Relaxed structures from a DFT study of interstitial H near the interface of SiO2 on Si(001) (model 2)

They can include metastable forms and reference structures, such as a clean host or a free molecule. Learned potentials proposed many of the starting structures, and made any amorphous part.

A periodic cell (H13O168Si334, charge +1), relaxed in HSE06:
515
Lattice="12.1738 12.1738 0 -12.1738 12.1738 0 0.0833 -0.0539 29.9199" pbc="T T T"
H -0.08 8.163 0.07
Si 7.181 9.592 0.094
H -0.017 20.444 0.054
Si -3.126 6.96 0.247
H 8.376 10.763 0.169
Si -5.128 10.773 0.54
O -4.339 7.967 0.65
Si 4.13 5.317 0.698
Si 4.12 17.262 0.706
Si -11.137 12.61 0.833
Si 0.923 12.616 0.835
O -3.619 5.623 1.009
Si -2.227 15.383 1.029
Si -1.032 19.983 1.022
Si -2.101 3.05 1.092
Si -1.043 7.8 1.122
O -10.07 11.42 1.149
H 3.679 13.099 1.137
O -3.823 18.334 1.119
Si 0.026 4.135 1.232
O 3.977 6.865 1.151
O 2.011 11.468 1.244
H -8.636 13.447 1.15
Si -7.239 13.952 1.242
Si -0.021 16.321 1.225
O 3.898 18.79 1.194
Si -1.301 11.75 1.278
Si 5.072 13.568 1.331
Si 11.032 11.698 1.372
Si -4.873 8.863 1.936
O 2.961 9.155 1.932
O 2.993 21.223 1.864
Si -3.549 17.051 2.142
Si -6.028 12.234 2.225
Si 1.145 2.372 2.307
Si -3.455 4.595 2.265
Si 1.09 14.546 2.297
Si 6.891 9.592 2.433
Si -9.642 10.516 2.445
Si 4.782 15.689 2.365
Si -7.433 15.965 2.368
Si -0.162 18.304 2.441
Si 3.539 19.78 2.442
Si -0.151 6.102 2.489
Si 3.51 7.709 2.47
Si -1.221 9.729 2.476
Si 2.456 10.592 2.544
Si 9.879 13.36 2.48
Si -2.321 13.485 2.453
Si -1.235 21.828 2.471
Si 6.139 11.906 2.672
Si -6.593 8.012 3.512
Si 6.717 16.41 3.548
Si -5.456 16.539 3.524
Si -3.171 9.218 3.626
Si -7.825 11.488 3.617
Si -4.262 12.886 3.64
Si 2.966 3.034 3.687
Si 1.764 6.702 3.726
Si 5.436 8.143 3.707
Si 8.968 9.325 3.681
Si 2.928 15.169 3.685
Si 1.754 18.88 3.711
Si -1.918 5.467 3.846
Si 7.961 12.844 3.788
Si -1.951 17.702 3.785
Si 0.619 22.39 3.814
Si -0.537 1.823 3.865
Si 0.574 10.245 3.876
Si 4.183 11.528 3.882
Si -0.575 14.033 3.866
Si -6.067 6.119 4.883
Si 6.105 6.192 4.93
Si -2.565 7.371 5.049
Si -7.243 9.719 5.026
Si -3.706 11.031 5.018
Si -8.5 13.349 4.965
Si -4.885 14.718 4.973
Si 2.37 17.029 5.029
Si -2.597 19.582 5.032
Si 2.379 4.861 5.06
Si -0.007 12.153 5.141
Si 3.571 13.413 5.109
Si 7.299 14.684 5.058
Si -1.24 15.89 5.133
Si 0.044 24.288 5.12
Si -1.211 3.663 5.168
Si 1.176 8.446 5.202
Si 8.537 11.053 5.177
Si 1.196 20.621 5.182
Si 4.801 9.767 5.253
Si 4.264 5.516 6.328
Si -6.698 14.041 6.337
Si 4.265 17.669 6.298
Si -4.346 6.71 6.399
Si -9.087 9.112 6.405
Si -5.486 10.385 6.408
Si -1.876 11.565 6.416
Si -10.284 12.754 6.407
Si 5.459 14.033 6.397
Si -3.083 15.248 6.416
Si -4.34 18.918 6.431
Si -0.714 20.098 6.427
Si 0.606 4.283 6.493
Si -0.715 7.896 6.453
Si 2.984 9.102 6.546
Si 6.683 10.4 6.487
Si 10.388 11.576 6.493
Si 1.796 12.777 6.495
Si 9.113 15.233 6.464
Si 0.587 16.476 6.468
Si -6.094 12.218 7.729
Si -7.311 15.858 7.716
Si 4.857 15.869 7.735
Si 3.66 19.459 7.739
Si 1.241 2.41 7.771
Si -3.685 4.901 7.781
Si -0.055 6.098 7.828
Si 3.638 7.268 7.806
Si -4.917 8.544 7.76
Si 7.261 8.555 7.811
Si -1.267 9.749 7.79
Si -9.703 10.939 7.771
Si 2.406 10.964 7.849
Si 6.072 12.226 7.794
Si -2.464 13.403 7.759
Si 9.743 13.405 7.808
Si 1.188 14.624 7.806
Si -3.69 17.075 7.768
Si -0.058 18.292 7.803
Si -1.231 21.912 7.823
Si -0.584 1.804 9.144
Si 3.054 3.052 9.117
Si -6.729 7.933 9.124
Si -3.093 9.13 9.125
Si -7.893 11.595 9.111
Si 4.258 11.597 9.149
Si -4.274 12.782 9.107
Si 7.915 12.786 9.139
Si -0.637 13.982 9.14
Si 3.038 15.237 9.122
Si -5.504 16.444 9.123
Si 6.671 16.447 9.133
Si 1.812 18.908 9.111
Si 0.628 22.517 9.134
Si -1.87 5.477 9.171
Si 1.796 6.708 9.157
Si 5.44 7.932 9.159
Si 9.099 9.14 9.15
Si 0.561 10.352 9.161
Si -1.87 17.657 9.153
Si -1.237 3.618 10.479
Si 2.421 4.872 10.474
Si -6.089 6.122 10.475
Si 6.085 6.111 10.484
Si -2.462 7.335 10.494
Si 1.2 8.545 10.522
Si -7.317 9.775 10.477
Si 4.849 9.777 10.504
Si -3.668 10.963 10.48
Si 8.516 10.966 10.506
Si 12.189 12.146 10.518
Si -0.02 12.163 10.53
Si -8.518 13.391 10.489
Si 3.643 13.406 10.505
Si -4.905 14.583 10.462
Si 7.275 14.59 10.477
Si -1.26 15.801 10.474
Si 2.42 17.072 10.455
Si -2.456 19.505 10.498
Si 1.225 20.718 10.514
Si 0.588 4.255 11.805
Si 4.26 5.488 11.817
Si -4.276 6.741 11.849
Si -5.494 10.381 11.829
Si 6.682 10.384 11.845
Si -3.081 15.15 11.814
Si 9.108 15.146 11.817
Si 0.583 16.441 11.783
Si 4.26 17.671 11.808
Si -0.647 7.946 11.862
Si -9.131 9.199 11.863
Si 3.025 9.197 11.87
Si -1.841 11.515 11.875
Si 10.358 11.514 11.876
Si -10.32 12.747 11.875
Si 1.836 12.754 11.875
Si -6.702 13.977 11.862
Si 5.471 13.981 11.869
Si -4.274 18.915 11.853
Si -0.634 20.124 11.854
Si 1.239 2.443 13.139
Si -3.681 4.835 13.085
Si -0.063 6.079 13.132
Si 3.678 7.344 13.133
Si 1.231 14.631 13.127
Si -3.687 17.01 13.088
Si -0.061 18.255 13.126
Si 3.684 19.522 13.131
Si -4.833 8.614 13.203
Si 7.343 8.614 13.211
Si -2.488 13.321 13.204
Si 9.701 13.318 13.208
Si -7.28 15.839 13.171
Si 4.895 15.848 13.166
Si -1.205 9.733 13.316
Si -9.748 10.951 13.344
Si 2.418 10.956 13.342
Si -6.154 12.134 13.252
Si 6.024 12.139 13.262
Si -1.196 21.905 13.32
Si -0.584 1.794 14.441
Si 1.795 6.744 14.366
Si -0.591 13.972 14.427
Si 1.796 18.923 14.362
Si 3.075 3.04 14.489
Si -1.911 5.424 14.458
Si -6.659 7.963 14.494
Si 5.511 7.964 14.495
Si 3.071 15.22 14.475
Si -5.44 16.444 14.519
Si 6.738 16.441 14.519
Si -1.911 17.6 14.453
Si -4.32 12.692 14.586
Si 7.865 12.695 14.593
Si -3.048 9.168 14.682
Si 9.131 9.171 14.69
Si -7.912 11.502 14.742
Si 4.259 11.502 14.739
Si 0.593 10.351 14.754
Si 0.598 22.524 14.761
Si 2.538 4.986 15.67
Si 2.542 17.163 15.661
Si -1.206 3.597 15.764
Si -5.819 6.207 15.793
Si -2.779 7.117 15.847
Si -4.782 14.616 15.835
Si 7.396 14.616 15.846
Si -1.211 15.769 15.756
Si -5.821 18.382 15.793
Si -2.778 19.291 15.849
Si -8.512 13.461 15.947
Si 3.657 13.465 15.931
Si -0.027 0.149 16.004
Si 1.156 8.352 15.954
Si -0.029 12.324 15.988
Si 1.158 20.524 15.962
Si -7.313 9.567 16.098
Si 4.858 9.568 16.1
Si -3.693 10.977 16.129
Si 8.489 10.985 16.144
O -4.309 6.661 16.413
O -4.31 18.836 16.41
Si 0.606 4.491 16.929
Si 0.609 16.656 16.91
Si 4.226 6.032 16.995
Si 4.227 18.202 16.994
Si -0.693 7.292 17.098
Si -0.692 19.456 17.105
Si -2.076 12.434 17.209
Si 10.107 12.44 17.239
Si -6.613 14.16 17.178
Si 5.549 14.16 17.174
Si -2.825 14.756 17.156
Si 9.354 14.768 17.169
Si 3.209 8.213 17.26
Si -10.386 13.104 17.325
Si 1.787 13.099 17.31
Si 3.218 20.383 17.26
Si -5.417 9.943 17.517
Si 6.753 9.954 17.523
O -0.066 5.857 17.563
O -0.063 18.017 17.554
O 5.299 15.506 18.047
O -6.861 15.505 18.056
H -10.024 11.977 18.218
H 2.155 11.97 18.198
O -6.148 13.015 18.221
O 5.982 13.012 18.227
Si 1.463 3.019 18.492
O -0.84 8.087 18.496
Si 1.456 15.182 18.473
O -0.836 20.223 18.519
O -3.025 3.366 18.627
O -3.039 15.5 18.623
Si 4.275 4.408 18.67
Si 4.262 16.578 18.671
O 2.995 8.483 18.869
O 3.023 20.651 18.871
O 2.894 3.624 19.002
Si -6.135 11.598 18.98
Si 6.006 11.598 18.989
O 2.879 15.793 19.004
O 9.954 10.144 19.165
O -2.27 10.151 19.161
Si -4.881 8.381 19.336
Si 7.294 8.4 19.341
O -3.33 7.837 19.41
Si -1.687 11.643 19.366
Si 10.506 11.643 19.399
O -3.33 20.026 19.429
O -5.894 7.106 19.501
O 6.266 7.135 19.488
Si -1.924 8.633 19.533
O -7.625 11.342 19.568
O 4.517 11.329 19.578
Si -1.909 20.796 19.552
O 0.462 15.098 19.748
O 0.5 2.948 19.792
O -0.118 11.671 19.813
O -0.102 23.856 19.869
O 4.884 4.944 20.066
O 4.874 17.104 20.07
O -5.098 11.69 20.224
O 7.041 11.7 20.235
Si -3.267 15.366 20.221
Si 8.928 15.361 20.223
Si 2.934 8.293 20.474
H -5.101 9.21 20.542
H 7.071 9.225 20.549
O -4.272 14.143 20.518
O 7.905 14.142 20.468
Si 2.967 20.473 20.478
Si 5.394 6.364 20.634
O -2.518 12.245 20.619
O 9.635 12.212 20.64
Si 5.403 18.514 20.646
O -9.803 12.202 20.75
O 2.315 12.184 20.75
O -1.839 2.832 20.925
O 1.447 7.843 20.916
Si -8.494 11.248 20.919
Si 3.629 11.242 20.917
O -1.853 15.084 20.946
O -3.949 16.66 20.917
O 1.474 20.046 20.922
O -3.883 4.475 20.977
O 4.087 7.263 20.984
O -1.184 8.636 20.957
Si -4.046 12.622 21.005
Si 8.11 12.631 20.995
O 4.106 19.43 20.996
O -1.17 20.792 20.979
Si 0.742 12.092 21.13
Si -0.258 2.739 21.189
O -8.923 9.721 21.166
O 3.201 9.715 21.172
Si -11.37 12.105 21.154
Si -0.27 14.921 21.164
Si 0.033 7.875 21.702
O 0.165 13.472 21.724
Si 0.067 20.058 21.717
O 0.221 1.306 21.759
O -0.478 6.351 21.814
O -0.403 18.527 21.846
O -5.841 5.944 21.924
O -5.845 18.164 21.913
O -7.576 11.671 22.168
O 4.524 11.689 22.171
O 0.098 3.83 22.305
O 0.638 10.971 22.259
O 0.178 16 22.26
Si 7.377 16.925 22.298
Si -4.816 16.952 22.264
O 0.765 23.155 22.289
H 7.921 12.514 22.442
H -4.225 12.468 22.451
O 6.64 15.54 22.734
O -5.578 15.601 22.752
Si -0.17 5.268 22.955
Si -0.093 17.415 22.957
O 0.157 8.61 23.149
O 0.193 20.803 23.161
Si 0.071 10.183 23.527
O -3.843 17.366 23.497
Si 0.152 22.376 23.538
O -3.898 5.176 23.586
O 1.163 5.76 23.697
O 10.823 10.771 23.739
Si -7.503 12.116 23.708
Si 4.647 12.103 23.713
O -7.146 13.679 23.688
O 5.066 13.652 23.726
O 1.233 17.881 23.732
O -1.445 10.686 23.785
O -1.284 17.402 24.032
O -1.341 5.291 24.053
Si 6.196 14.732 24.063
Si -6.051 14.783 24.066
O -8.944 11.845 24.385
O 3.222 11.888 24.443
O 5.769 11.226 24.467
O -6.394 11.31 24.546
Si -2.701 16.873 24.536
Si -2.73 4.764 24.634
O 8.308 10.599 24.64
O -2.591 15.258 24.613
O -2.578 3.152 24.759
O 6.513 8.726 24.84
O -3.928 10.527 24.785
O 1 10.493 24.822
O 7.418 13.941 24.788
O -4.833 14.013 24.818
O 5.718 6.232 24.925
O 1.044 22.644 24.873
O 3.265 5.277 24.985
O -5.826 8.796 25.013
Si -2.424 11.035 25.018
Si 9.811 11.072 24.952
O 3.343 17.267 25.003
O 5.692 18.413 25.049
O -6.747 15.829 25.07
O 5.584 15.799 25.092
Si 1.677 5.417 25.169
Si 6.832 10.27 25.178
O -2.523 12.648 25.195
O 9.736 12.671 25.239
Si 1.766 17.476 25.183
Si -5.417 10.322 25.344
Si -3.316 14.043 25.388
Si 8.896 14.044 25.436
Si 4.758 5.048 25.471
Si -9.698 10.949 25.479
Si 2.415 10.943 25.463
Si 4.832 17.135 25.537
O 1.03 3.995 25.634
O 1.081 16.064 25.615
Si 6.168 7.497 25.815
O 3.315 9.642 25.809
Si -6.089 7.519 25.945
O -8.809 9.669 25.911
O -2.986 17.466 26.013
O -2.978 5.417 26.1
O -1.793 22.3 26.141
O 1.268 6.63 26.162
O -1.817 10.17 26.237
O 1.447 18.69 26.21
O -9.19 14.66 26.537
O 2.95 14.545 26.729
O -4.72 19.304 26.732
O 0.539 1.577 26.833
Si 1.459 2.936 26.781
O -4.779 7.188 26.823
O 4.938 7.871 26.796
O 6.763 10.422 26.807
O -9.9 11.79 26.846
O 0.497 13.681 26.84
Si 1.414 15.035 26.822
O 2.176 11.682 26.878
O -7.307 7.817 26.962
O -5.5 10.55 26.965
O 8.788 14.348 27.024
O -3.343 14.394 26.963
O 4.729 5.139 27.086
Si 3.778 8.914 27.177
H -8.472 14.797 27.163
O 4.786 17.099 27.154
Si -3.86 18.028 27.237
Si -3.874 5.957 27.334
Si -8.388 8.95 27.306
H 3.636 14.827 27.336
O -0.024 20.616 27.346
Si -0.856 22.002 27.402
O -0.108 8.52 27.518
Si 1.113 7.424 27.561
Si -1.017 9.878 27.593
Si -11.154 12.414 27.633
Si 1.2 19.535 27.56
Si 0.958 12.362 27.688
O -0.036 23.364 27.714
O -4.896 16.886 27.75
O 7.355 16.898 27.829
O 2.5 8.219 27.872
O -0.136 11.2 27.889
O 2.487 20.431 27.962
O -6.833 15.083 28.124
O 1.253 3.694 28.179
O 4.494 9.966 28.198
Si 5.973 10.629 28.208
O 5.576 14.905 28.249
O 1.098 15.855 28.162
Si 5.838 16.519 28.222
Si -6.441 16.663 28.15
O -7.701 10.001 28.335
O -6.699 12.452 28.282
Si -6.317 10.863 28.357
O 5.818 12.225 28.403
O 9.522 12.337 28.447
O -2.874 12.357 28.498
Si -3.296 13.918 28.489
Si 9.005 13.885 28.534
O -2.887 18.432 28.48
O -2.996 6.526 28.576
O 0.904 6.285 28.706
O 0.958 18.441 28.741
O -1.885 21.947 28.679
O -2.146 9.813 28.778
Si -6.33 13.835 29.044
O -10.858 12.87 29.162
O 1.335 12.876 29.182
Si 6.057 13.64 29.166
O -4.734 14.009 29.212
Si 1.32 4.822 29.31
Si 1.31 16.942 29.315
O -2.206 2.683 29.383
Si 9.908 11.143 29.447
O 7.646 13.84 29.393
O -2.342 14.887 29.363
O 8.08 8.233 29.55
Si -2.766 11.127 29.584
O 5.499 17.183 29.645
O -6.704 17.343 29.585
O 2.862 4.853 29.834
O 2.875 16.82 29.777
Si -3.019 19.214 29.91
